Relaxed crystal structures

Sc4ZrRe2C7 (Cmmm), relaxed in r2SCAN+rVV10:
{"group": "Cmmm", "cell": {"a": 7.718, "b": 13.731, "c": 3.213}, "sites": [["Sc", "8p", 0.2087, 0.1289, 0], ["Zr", "2c", 0.5, 0, 0.5], ["Re", "4j", 0, 0.2841, 0.5], ["C", "2d", 0, 0, 0.5], ["C", "4f", 0.25, 0.25, 0.5], ["C", "4h", 0.1761, 0, 0.5], ["C", "4i", 0, 0.3804, 0]]}

Sc5Re2C7 (Cmmm), relaxed in r2SCAN+rVV10:
{"group": "Cmmm", "cell": {"a": 7.761, "b": 13.633, "c": 3.203}, "sites": [["Sc", "8p", 0.2102, 0.1281, 0], ["Sc", "2c", 0.5, 0, 0.5], ["Re", "4j", 0, 0.2844, 0.5], ["C", "2d", 0, 0, 0.5], ["C", "4f", 0.25, 0.25, 0.5], ["C", "4h", 0.1735, 0, 0.5], ["C", "4i", 0, 0.3811, 0]]}

Sc3ReC4 (Immm), relaxed in r2SCAN+rVV10:
{"group": "Immm", "cell": {"a": 3.323, "b": 4.478, "c": 12.417}, "sites": [["Re", "2a", 0, 0, 0], ["Sc", "2c", 0.5, 0.5, 0], ["Sc", "4j", 0.5, 0, 0.192], ["C", "8l", 0, 0.3387, 0.1279]]}

Sc3ZrC3 (Amm2), relaxed in r2SCAN+rVV10:
{"group": "Amm2", "cell": {"a": 3.334, "b": 6.647, "c": 9.374}, "sites": [["Sc", "4e", 0.5, 0.2706, 0], ["Zr", "2a", 0, 0, 0.2598], ["Sc", "2a", 0, 0, 0.7381], ["C", "2a", 0, 0, 0.4943], ["C", "4e", 0.5, 0.2473, 0.2484]]}

Sc2Zr2C3 (Cmmm), relaxed in r2SCAN+rVV10:
{"group": "Cmmm", "cell": {"a": 6.635, "b": 9.403, "c": 3.317}, "sites": [["Sc", "4g", 0.2633, 0, 0], ["Zr", "4j", 0, 0.2598, 0.5], ["C", "2c", 0.5, 0, 0.5], ["C", "4e", 0.25, 0.25, 0]]}

Sc2ReC2 (C2/m), relaxed in r2SCAN+rVV10:
{"group": "C2/m", "cell": {"a": 9.628, "b": 4.737, "c": 6.165, "beta": 100.35}, "sites": [["Re", "4i", 0.1306, 0, 0.7738], ["Sc", "4i", 0.1829, 0, 0.307], ["Sc", "2b", 0, 0.5, 0], ["Sc", "2d", 0, 0.5, 0.5], ["C", "2a", 0, 0, 0], ["C", "2c", 0, 0, 0.5], ["C", "4i", 0.3136, 0, 0.6893]]}

Re2C (P63/mmc), relaxed in r2SCAN+rVV10:
{"group": "P6_3/mmc", "cell": {"a": 2.84, "c": 9.83}, "sites": [["Re", "4f", "1/3", "2/3", 0.6082], ["C", "2c", "1/3", "2/3", 0.25]]}

Sc2Re2C3 (C2/m), relaxed in r2SCAN+rVV10:
{"group": "C2/m", "cell": {"a": 10.915, "b": 3.125, "c": 5.508, "beta": 108.74}, "sites": [["Sc", "4i", 0.3799, 0, 0.1709], ["Re", "4i", 0.1488, 0, 0.3785], ["C", "4i", 0.266, 0, 0.7614], ["C", "2c", 0, 0, 0.5]]}

Sc3ZrC3 (R3c), relaxed in r2SCAN+rVV10:
{"group": "R3c", "cell": {"a": 10.271, "c": 6.14}, "sites": [["Zr", "6a", 0, 0, 0.11], ["Sc", "18b", 0.8678, 0.2317, 0.6244], ["C", "18b", 0.8367, 0.0405, 0.4073]]}

ScZr (Pmma), relaxed in r2SCAN+rVV10:
{"group": "Pmma", "cell": {"a": 5.1, "b": 3.245, "c": 5.702}, "sites": [["Sc", "2e", 0.25, 0, 0.3376], ["Zr", "2f", 0.25, 0.5, 0.8345]]}

Sc3Zr (P63/mmc), relaxed in PBEsol:
{"group": "P6_3/mmc", "cell": {"a": 6.498, "c": 5.061}, "sites": [["Sc", "6h", 0.8307, 0.6614, 0.25], ["Zr", "2c", "1/3", "2/3", 0.25]]}

ScRe2 (P63/mmc), relaxed in r2SCAN+rVV10:
{"group": "P6_3/mmc", "cell": {"a": 5.253, "c": 8.548}, "sites": [["Sc", "4f", "1/3", "2/3", 0.0619], ["Re", "2a", 0, 0, 0], ["Re", "6h", 0.8284, 0.6568, 0.25]]}

Sc2ZrReC4 (Immm), relaxed in r2SCAN+rVV10:
{"group": "Immm", "cell": {"a": 3.337, "b": 4.535, "c": 12.428}, "sites": [["Re", "2a", 0, 0, 0], ["Zr", "2c", 0.5, 0.5, 0], ["Sc", "4j", 0.5, 0, 0.1913], ["C", "8l", 0, 0.3376, 0.1295]]}

Re2C (P63/mmc), relaxed in PBEsol:
{"group": "P6_3/mmc", "cell": {"a": 2.835, "c": 9.822}, "sites": [["Re", "4f", "1/3", "2/3", 0.6084], ["C", "2c", "1/3", "2/3", 0.25]]}
